Relaxed structures: C2/m TiO(20-1) on Pnma NiSi(111)

3 cells of TiO(20-1) on 2 of NiSi(111), with [112] along [01-1]; the film is strained by +0.7% and −2.9% in the plane and +0.9% along its normal. The learned potential PET-MAD placed the film on the substrate, for up to three pairs of terminations. DFT then relaxed up to 6 Å on each side of the interface, with the rest of the substrate held and the rest of the film rigid, and the same atoms of each slab alone.

The interface (40 Ni, 45 O, 40 Si and 45 Ti atoms), relaxed in r2SCAN+rVV10:
170
Lattice="-1.8169 6.2264 0 -10.3782 -6.2264 0 0 0 38.4" pbc="T T F"
Si -7.297 -3.519 7.483
Si -3.016 2.707 7.483
Si -9.075 -0.509 7.652
Si -2.977 -0.509 7.652
Si -11.414 0.235 7.664
Si -5.316 0.235 7.664
Ni -7.481 1.145 7.675
Ni -1.384 1.145 7.675
Ni -6.854 -1.359 7.925
Ni -2.573 4.868 7.925
Si -11.106 -2.794 8.054
Si -5.008 -2.794 8.054
Ni -8.95 -2.517 8.792
Ni -4.67 3.71 8.792
Ni -9.808 1.225 9.112
Ni -3.71 1.226 9.112
Si -7.549 1.576 9.856
Si -1.451 1.576 9.856
Ni -11.955 0.023 10.024
Ni -5.857 0.023 10.024
Si -7.253 -1.756 10.171
Si -9.698 -0.771 10.206
Si -3.6 -0.771 10.206
Si -2.973 4.47 10.171
Ni -11.099 -2.508 10.422
Ni -5.002 -2.508 10.422
Si -9.395 -4.035 10.569
Si -5.114 2.192 10.569
Ni -7.161 -3.737 11.342
Ni -2.88 2.489 11.342
Ni -8.01 0.007 11.576
Ni -1.912 0.007 11.576
Si -10.043 -5.916 12.304
Si -5.763 0.31 12.304
Ni -10.151 -1.217 12.515
Ni -4.054 -1.217 12.515
Si -5.462 -2.981 12.658
Si -7.903 -1.977 12.718
Si -1.182 3.246 12.658
Si -3.622 4.249 12.718
Ni -9.312 -3.74 12.861
Ni -5.031 2.486 12.861
Si -9.42 0.959 13.072
Si -3.322 0.959 13.072
Ni -7.171 1.272 13.772
Ni -1.08 1.251 13.788
Ni -6.173 -1.224 14.026
Ni -1.914 4.993 14.06
Si -10.054 -0.961 14.828
Si -3.943 -0.912 14.798
Ni -8.346 -2.48 14.982
Ni -4.058 3.782 14.997
Si -9.733 -4.281 15.163
Si -6.104 -3.206 15.213
Si -5.49 2.054 15.162
Si -1.811 2.999 15.216
Si -7.601 -0.278 15.449
Ni -9.306 1.238 15.376
Ni -3.23 1.236 15.355
Si -1.47 -0.265 15.589
Ni -11.427 -0.053 16.349
Ni -5.37 0.059 16.253
Ni -4.427 -2.414 16.537
Ni -10.507 -2.533 16.567
Si -8.189 -1.987 17.225
Si -3.938 4.077 17.265
Ni -6.516 -3.499 17.487
Ni -2.231 2.511 17.473
Si -10.534 -4.574 17.585
Ni -7.611 0.225 17.671
Si -3.651 0.645 17.704
Si -9.831 1.097 17.743
Si -6.083 1.832 17.712
Ni -1.439 -0.098 17.877
Si -5.878 -1.316 18.073
Ni -9.809 -0.961 18.352
Si -1.55 4.566 18.416
Ni -9.049 -3.372 18.712
Ni -3.638 -1.378 18.814
Ni -4.272 2.499 18.799
Ti -9.835 -5.704 20.09
Ti -7.686 0.429 20.14
Ti -1.514 2.606 20.416
Ti -3.458 4.679 20.37
O -9.819 -3.627 20.535
Ti -3.6 0.537 20.542
O -7.591 2.563 20.527
Ti -9.801 -1.59 20.62
Ti -7.724 -3.613 20.683
Ti -5.58 -1.583 20.663
O -1.5 0.54 20.693
Ti -5.636 2.515 20.672
O -3.554 2.637 20.656
O -5.707 0.471 20.77
O -9.652 0.56 20.809
Ti -3.612 -1.645 22.549
Ti -1.435 4.58 22.507
O -9.915 -5.783 22.617
Ti -7.728 -1.628 22.551
O -3.601 0.468 22.628
O -1.493 2.643 22.592
O -3.43 4.811 22.555
O -7.807 -3.587 22.701
O -9.762 -1.425 22.678
O -5.674 -1.444 22.71
O -7.689 0.435 22.676
O -5.553 2.619 22.695
Ti -9.714 0.679 22.842
Ti -5.671 0.655 22.843
Ti -1.537 0.707 22.761
O -1.411 4.724 24.637
Ti -9.927 -5.626 24.725
Ti -7.82 -3.615 24.729
O -7.729 -1.5 24.681
O -3.658 -1.496 24.659
Ti -7.661 0.602 24.748
Ti -3.589 0.596 24.721
Ti -5.562 2.609 24.724
Ti -1.501 2.606 24.684
Ti -3.434 4.823 24.74
O -9.852 -3.528 24.792
Ti -9.761 -1.416 24.766
Ti -5.693 -1.414 24.78
O -7.598 2.698 24.8
O -3.527 2.7 24.787
Ti -9.687 0.544 26.687
Ti -5.622 0.544 26.687
Ti -1.557 0.544 26.687
O -9.901 -5.561 26.787
O -7.819 -3.559 26.792
O -9.764 -1.446 26.786
O -5.699 -1.446 26.786
O -7.653 0.666 26.787
O -3.588 0.666 26.787
O -5.571 2.667 26.792
O -1.506 2.667 26.792
O -3.451 4.78 26.786
Ti -9.851 -3.433 26.902
Ti -5.786 -3.433 26.902
Ti -3.538 2.793 26.902
O -9.688 0.608 28.797
O -5.623 0.608 28.797
O -1.558 0.608 28.797
Ti -9.902 -5.529 28.884
Ti -7.808 -3.543 28.887
Ti -9.775 -1.486 28.872
Ti -5.71 -1.486 28.872
O -7.742 -1.434 28.878
O -3.677 -1.434 28.878
Ti -7.654 0.697 28.884
Ti -3.589 0.697 28.884
Ti -5.56 2.683 28.887
Ti -1.495 2.683 28.887
Ti -3.462 4.741 28.872
O -1.429 4.793 28.878
Ti -9.829 -3.662 30.835
Ti -7.581 2.565 30.835
Ti -3.516 2.565 30.835
O -9.909 -5.603 30.93
Ti -11.809 -1.276 30.859
Ti -7.744 -1.276 30.859
Ti -3.679 -1.276 30.859
O -7.661 0.624 30.93
O -3.596 0.624 30.93
O -7.789 -3.369 30.961
O -9.782 -1.525 30.971
O -5.717 -1.525 30.971
O -5.541 2.858 30.961
O -1.476 2.858 30.961
O -3.469 4.702 30.971

The strained slab of C2/m TiO(20-1) alone (45 O and 45 Ti atoms), relaxed in r2SCAN+rVV10:
90
Lattice="-1.8169 6.2264 0 -10.3782 -6.2264 0 0 0 24" pbc="T T F"
O -9.826 -3.639 6.659
O -9.687 0.429 6.715
O -5.622 0.429 6.715
O -1.556 0.429 6.715
O -7.577 2.587 6.659
O -3.512 2.588 6.659
Ti -9.905 -5.749 7.05
Ti -7.657 0.477 7.05
Ti -3.592 0.477 7.05
Ti -7.785 -3.669 7.105
Ti -9.756 -1.635 7.068
Ti -5.691 -1.635 7.068
Ti -5.537 2.557 7.105
Ti -1.472 2.557 7.105
Ti -3.443 4.591 7.068
Ti -7.707 -1.669 8.873
Ti -3.642 -1.669 8.873
Ti -9.686 0.571 8.906
Ti -5.621 0.57 8.905
Ti -1.556 0.571 8.906
Ti -1.394 4.558 8.874
O -7.8 -3.661 9.05
O -5.551 2.565 9.05
O -1.487 2.565 9.05
O -9.902 -5.754 9.052
O -9.739 -1.53 9.084
O -5.674 -1.53 9.084
O -7.654 0.473 9.052
O -3.589 0.473 9.052
O -3.425 4.697 9.084
O -7.711 -1.56 11.013
O -3.646 -1.56 11.013
O -1.398 4.666 11.013
Ti -9.895 -5.695 11.101
Ti -7.796 -3.692 11.076
O -9.828 -3.611 11.147
Ti -9.741 -1.495 11.139
Ti -5.676 -1.496 11.139
Ti -7.647 0.531 11.101
Ti -3.582 0.531 11.101
Ti -5.548 2.535 11.076
Ti -1.482 2.534 11.076
O -7.579 2.615 11.147
O -3.514 2.615 11.146
Ti -3.428 4.731 11.139
Ti -9.669 0.457 13.046
Ti -5.604 0.457 13.046
Ti -1.539 0.457 13.046
O -9.883 -5.648 13.146
O -9.746 -1.533 13.146
O -5.681 -1.533 13.146
O -7.635 0.579 13.146
O -3.57 0.579 13.146
O -3.433 4.693 13.146
O -7.802 -3.646 13.151
O -5.554 2.58 13.151
O -1.489 2.58 13.151
Ti -9.833 -3.52 13.261
Ti -7.585 2.707 13.261
Ti -3.52 2.707 13.261
Ti -9.884 -5.616 15.243
Ti -7.79 -3.63 15.246
Ti -9.757 -1.573 15.231
Ti -5.692 -1.573 15.231
O -7.725 -1.521 15.238
O -3.66 -1.521 15.238
O -9.671 0.521 15.156
O -5.606 0.521 15.156
O -1.541 0.521 15.156
Ti -7.636 0.61 15.243
Ti -3.571 0.61 15.243
Ti -5.542 2.596 15.246
Ti -1.477 2.596 15.246
Ti -3.444 4.654 15.231
O -1.412 4.706 15.238
Ti -9.811 -3.748 17.194
Ti -11.791 -1.363 17.218
Ti -7.726 -1.363 17.218
Ti -3.661 -1.363 17.218
Ti -7.563 2.478 17.194
Ti -3.498 2.478 17.194
O -9.891 -5.69 17.289
O -7.771 -3.455 17.32
O -9.764 -1.612 17.33
O -5.699 -1.611 17.33
O -7.643 0.537 17.289
O -3.578 0.537 17.289
O -5.523 2.771 17.32
O -1.458 2.771 17.32
O -3.451 4.615 17.33

The interface (40 Ni, 45 O, 40 Si and 45 Ti atoms), relaxed in r2SCAN+rVV10:
170
Lattice="-1.8169 6.2264 0 -10.3782 -6.2264 0 0 0 38.4" pbc="T T F"
Ni -9.456 0.942 7.404
Ni -3.358 0.942 7.404
Si -7.289 1.406 7.694
Si -1.191 1.406 7.694
Si -9.49 -1.181 7.88
Si -3.392 -1.181 7.88
Si -7.159 -1.802 8.023
Ni -11.68 -0.158 8.013
Ni -5.582 -0.158 8.013
Si -2.879 4.424 8.023
Ni -11.074 -2.674 8.275
Ni -4.977 -2.674 8.275
Si -9.272 -4.088 8.35
Si -4.991 2.139 8.35
Ni -7.065 -3.776 9.212
Ni -2.784 2.45 9.212
Ni -7.956 -0.041 9.421
Ni -1.859 -0.041 9.421
Si -10.022 -5.918 10.172
Si -5.741 0.308 10.172
Ni -10.119 -1.226 10.319
Ni -4.021 -1.226 10.319
Si -5.419 -2.979 10.53
Si -7.876 -2.02 10.534
Si -1.138 3.247 10.53
Si -3.595 4.207 10.534
Ni -9.286 -3.768 10.703
Ni -5.005 2.459 10.703
Si -9.393 0.918 10.892
Si -3.295 0.918 10.892
Ni -7.161 1.245 11.646
Ni -1.063 1.245 11.646
Ni -6.186 -1.236 11.91
Ni -1.905 4.991 11.91
Si -10.043 -0.939 12.617
Si -3.946 -0.939 12.617
Ni -8.334 -2.466 12.828
Ni -4.054 3.76 12.828
Si -9.743 -4.23 12.971
Si -6.086 -3.226 13.031
Si -5.462 1.997 12.971
Si -1.805 3 13.031
Ni -9.312 1.237 13.174
Ni -3.214 1.237 13.174
Si -7.603 -0.291 13.385
Si -1.505 -0.291 13.385
Ni -11.462 0.001 14.095
Ni -5.354 0.019 14.109
Ni -10.494 -2.472 14.362
Ni -4.378 -2.458 14.35
Si -8.25 -2.175 15.127
Si -3.965 4.066 15.131
Ni -6.536 -3.722 15.308
Ni -2.262 2.53 15.342
Si -10.396 -4.474 15.476
Si -9.767 0.732 15.472
Si -3.689 0.805 15.494
Si -6.099 1.779 15.498
Ni -7.512 -0.001 15.688
Ni -1.437 0.007 15.655
Si -5.815 -1.547 15.815
Si -1.527 4.702 15.87
Ni -9.684 -1.248 16.618
Ni -3.587 -1.179 16.593
Ni -8.726 -3.746 16.805
Ni -4.437 2.551 16.893
Si -6.492 -3.339 17.625
Ni -0.449 1.303 17.736
Ni -6.576 1.469 17.747
Si -2.179 2.772 17.683
Si -10.499 0.522 17.947
Ni -5.887 -1.079 18.023
Si -1.935 -0.359 18.005
Si -8.087 -0.047 18.052
Si -4.359 0.558 18.058
Ni -1.516 5.003 18.104
Si -5.959 3.619 18.355
Si -10.206 -2.806 18.486
Ni -8.126 -2.156 18.489
Ni -3.595 3.818 19.017
Ti -9.557 -0.465 20.247
Ti -3.401 1.468 20.439
Ti -9.739 -4.64 20.488
Ti -5.464 -0.433 20.475
Ti -1.41 3.583 20.522
Ti -7.568 -2.622 20.641
O -9.479 1.612 20.592
Ti -7.45 1.582 20.574
Ti -1.441 -0.456 20.661
O -5.422 1.577 20.735
O -11.589 -0.496 20.804
O -1.404 1.585 20.752
Ti -5.269 3.571 20.795
O -3.484 -0.551 20.853
O -7.519 -0.474 20.856
Ti -9.65 -2.68 22.575
Ti -5.577 -2.682 22.626
O -9.714 -4.613 22.668
O -7.608 -2.443 22.724
O -9.592 -0.588 22.66
O -5.535 -0.584 22.704
O -1.456 -0.569 22.733
O -7.479 1.609 22.71
O -3.412 1.591 22.704
Ti -3.283 3.503 22.66
O -1.283 3.774 22.655
O -5.341 3.771 22.814
Ti -11.595 -0.325 22.851
Ti -7.575 -0.328 22.874
Ti -3.502 -0.336 22.907
O -9.644 -2.525 24.703
O -5.587 -2.519 24.743
Ti -9.731 -4.64 24.751
Ti -7.618 -2.435 24.824
Ti -9.593 -0.425 24.784
Ti -5.523 -0.421 24.795
Ti -1.445 -0.428 24.796
Ti -7.492 1.589 24.774
Ti -3.422 1.583 24.777
O -3.33 3.705 24.75
Ti -1.29 3.792 24.812
O -7.704 -4.55 24.852
O -5.456 1.674 24.86
O -1.383 1.674 24.851
Ti -5.366 3.785 24.855
Ti -11.608 -0.474 26.749
Ti -7.543 -0.474 26.749
Ti -3.478 -0.474 26.749
O -7.62 -2.465 26.849
O -9.574 -0.353 26.849
O -5.509 -0.353 26.849
O -1.444 -0.353 26.849
O -5.372 3.762 26.849
O -1.307 3.762 26.849
O -9.74 -4.577 26.854
O -7.492 1.649 26.854
O -3.427 1.649 26.854
Ti -7.707 -4.451 26.964
Ti -5.459 1.775 26.964
Ti -1.394 1.775 26.964
Ti -9.729 -4.562 28.949
O -9.664 -2.452 28.941
Ti -7.631 -2.504 28.934
O -5.598 -2.452 28.941
O -11.609 -0.41 28.86
O -7.544 -0.41 28.86
O -3.479 -0.41 28.86
Ti -9.575 -0.321 28.947
Ti -5.51 -0.321 28.947
Ti -1.445 -0.321 28.947
Ti -7.481 1.665 28.949
Ti -3.416 1.664 28.949
Ti -5.383 3.722 28.934
Ti -1.318 3.722 28.934
O -3.35 3.774 28.941
Ti -9.665 -2.295 30.921
Ti -5.6 -2.295 30.921
Ti -9.502 1.546 30.897
Ti -5.437 1.546 30.897
Ti -1.371 1.546 30.897
Ti -3.352 3.932 30.921
O -9.71 -4.387 31.023
O -7.638 -2.543 31.033
O -9.582 -0.395 30.992
O -5.517 -0.395 30.992
O -1.452 -0.395 30.992
O -7.462 1.839 31.023
O -3.397 1.839 31.023
O -5.389 3.683 31.033
O -1.325 3.683 31.033

The interface (40 Ni, 45 O, 40 Si and 45 Ti atoms), relaxed in r2SCAN+rVV10:
170
Lattice="-1.8169 6.2264 0 -10.3782 -6.2264 0 0 0 38.4" pbc="T T F"
Ni -8.777 -2.72 7.272
Ni -4.497 3.507 7.272
Ni -9.526 1.095 7.668
Ni -3.429 1.095 7.668
Si -7.372 1.474 8.031
Si -1.274 1.474 8.031
Si -9.616 -0.974 8.331
Si -3.518 -0.974 8.331
Si -7.139 -1.815 8.386
Ni -11.773 -0.115 8.399
Ni -5.676 -0.114 8.399
Si -2.858 4.412 8.386
Ni -11.08 -2.628 8.687
Ni -4.982 -2.628 8.687
Si -9.352 -4.158 8.823
Si -5.072 2.069 8.823
Ni -7.066 -3.778 9.624
Ni -2.785 2.448 9.624
Ni -7.985 -0.042 9.752
Ni -1.888 -0.042 9.752
Si -10.041 -5.943 10.589
Si -5.761 0.284 10.589
Ni -10.118 -1.222 10.728
Ni -4.02 -1.222 10.728
Si -5.418 -2.979 10.924
Si -7.874 -2.006 10.917
Si -1.138 3.248 10.924
Si -3.593 4.221 10.917
Ni -9.283 -3.766 11.097
Ni -5.003 2.46 11.097
Si -9.387 0.916 11.287
Si -3.289 0.916 11.287
Ni -7.167 1.246 12.043
Ni -1.069 1.246 12.043
Ni -6.188 -1.239 12.311
Ni -1.907 4.987 12.311
Si -10.043 -0.939 13.017
Si -3.946 -0.939 13.017
Ni -8.334 -2.466 13.228
Ni -4.054 3.76 13.228
Si -9.743 -4.23 13.371
Si -6.086 -3.226 13.431
Si -5.462 1.997 13.371
Si -1.805 3 13.431
Ni -9.312 1.237 13.574
Ni -3.214 1.237 13.574
Si -7.617 -0.307 13.787
Si -1.514 -0.303 13.791
Ni -11.448 0.021 14.495
Ni -5.367 0.018 14.51
Ni -10.448 -2.473 14.746
Ni -4.408 -2.467 14.762
Si -3.944 4.02 15.492
Si -8.211 -2.208 15.552
Ni -2.222 2.492 15.734
Si -3.641 0.748 15.843
Si -10.345 -4.455 15.908
Ni -6.488 -3.687 15.902
Si -9.747 0.78 15.89
Si -6.069 1.791 15.932
Ni -7.501 0.031 16.045
Ni -1.381 -0.033 16.055
Si -1.499 4.658 16.183
Si -5.803 -1.512 16.309
Ni -3.561 -1.251 16.93
Ni -9.621 -1.24 17.022
Ni -4.358 2.537 17.296
Ni -8.689 -3.677 17.397
Ni -0.52 1.314 18.106
Si -2.239 2.86 18.082
Ni -6.531 1.486 18.193
Si -6.583 -3.251 18.332
Si -7.913 -0.297 18.31
Si -10.442 0.486 18.308
Si -4.268 0.527 18.271
Si -1.89 -0.513 18.373
Ni -1.556 5.062 18.362
Ni -5.764 -1.107 18.538
Si -10.381 -2.755 18.716
Si -5.417 3.713 18.925
Ti -9.081 1.315 20.319
Ti -3.199 -0.46 20.637
Ti -5.125 1.491 20.577
Ti -1.018 1.532 20.616
Ti -3.028 3.763 20.552
Ti -5.374 -2.677 20.688
Ti -11.197 -0.583 20.746
Ti -9.005 -2.664 20.789
O -9.255 -4.752 20.927
O -9.18 -0.676 20.89
Ti -7.163 -0.515 20.915
O -3.058 1.614 20.87
O -5.223 -0.569 21.001
O -1.079 -0.444 20.984
O -7.169 1.5 21.032
Ti -11.332 -2.536 22.702
Ti -5.04 3.732 22.723
O -5.254 -2.753 22.829
Ti -7.246 -2.577 22.797
O -3.148 -0.565 22.803
O -5.071 1.628 22.782
O -0.973 1.626 22.787
O -2.998 3.49 22.756
O -9.283 -2.785 22.859
O -11.209 -0.609 22.852
O -7.207 -0.61 22.936
Ti -3.031 1.387 22.945
O -9.111 1.576 22.9
Ti -9.304 -4.891 22.991
Ti -7.106 1.362 23.069
O -11.326 -2.688 24.827
O -4.998 3.553 24.831
O -7.262 -2.693 24.891
Ti -11.233 -0.573 24.897
Ti -7.165 -0.573 24.935
Ti -3.102 -0.549 24.869
Ti -1.016 1.442 24.897
Ti -5.052 1.46 24.908
Ti -2.979 3.45 24.921
Ti -9.299 -2.787 24.961
Ti -5.218 -2.763 24.953
O -9.204 -0.67 24.997
O -5.13 -0.643 24.982
Ti -9.142 1.429 24.951
O -2.891 5.571 24.971
Ti -9.361 -4.729 26.875
Ti -7.113 1.497 26.875
Ti -3.048 1.497 26.875
O -9.284 -2.739 26.975
O -5.219 -2.739 26.975
O -11.228 -0.626 26.98
O -7.163 -0.626 26.98
O -3.098 -0.626 26.98
O -9.147 1.375 26.975
O -5.082 1.375 26.975
O -1.017 1.375 26.975
O -2.971 3.487 26.975
Ti -9.197 -0.752 27.09
Ti -5.132 -0.752 27.09
Ti -2.883 5.474 27.09
O -9.359 -4.793 28.986
O -7.111 1.433 28.986
O -3.046 1.433 28.986
O -11.305 -2.752 29.067
O -7.24 -2.752 29.067
Ti -9.273 -2.7 29.06
Ti -5.208 -2.7 29.06
Ti -11.239 -0.642 29.075
Ti -7.174 -0.642 29.075
Ti -3.109 -0.642 29.075
Ti -9.146 1.344 29.073
Ti -5.081 1.344 29.073
Ti -1.016 1.344 29.073
O -4.992 3.475 29.067
Ti -2.959 3.527 29.06
Ti -11.304 -2.909 31.047
Ti -7.239 -2.909 31.047
Ti -9.219 -0.524 31.023
Ti -5.154 -0.524 31.023
Ti -1.089 -0.524 31.023
Ti -4.991 3.317 31.047
O -11.259 -0.817 31.15
O -7.194 -0.817 31.15
O -3.129 -0.817 31.15
O -9.139 1.417 31.118
O -5.074 1.418 31.118
O -1.009 1.417 31.118
O -9.266 -2.661 31.159
O -5.201 -2.661 31.159
O -2.953 3.566 31.159
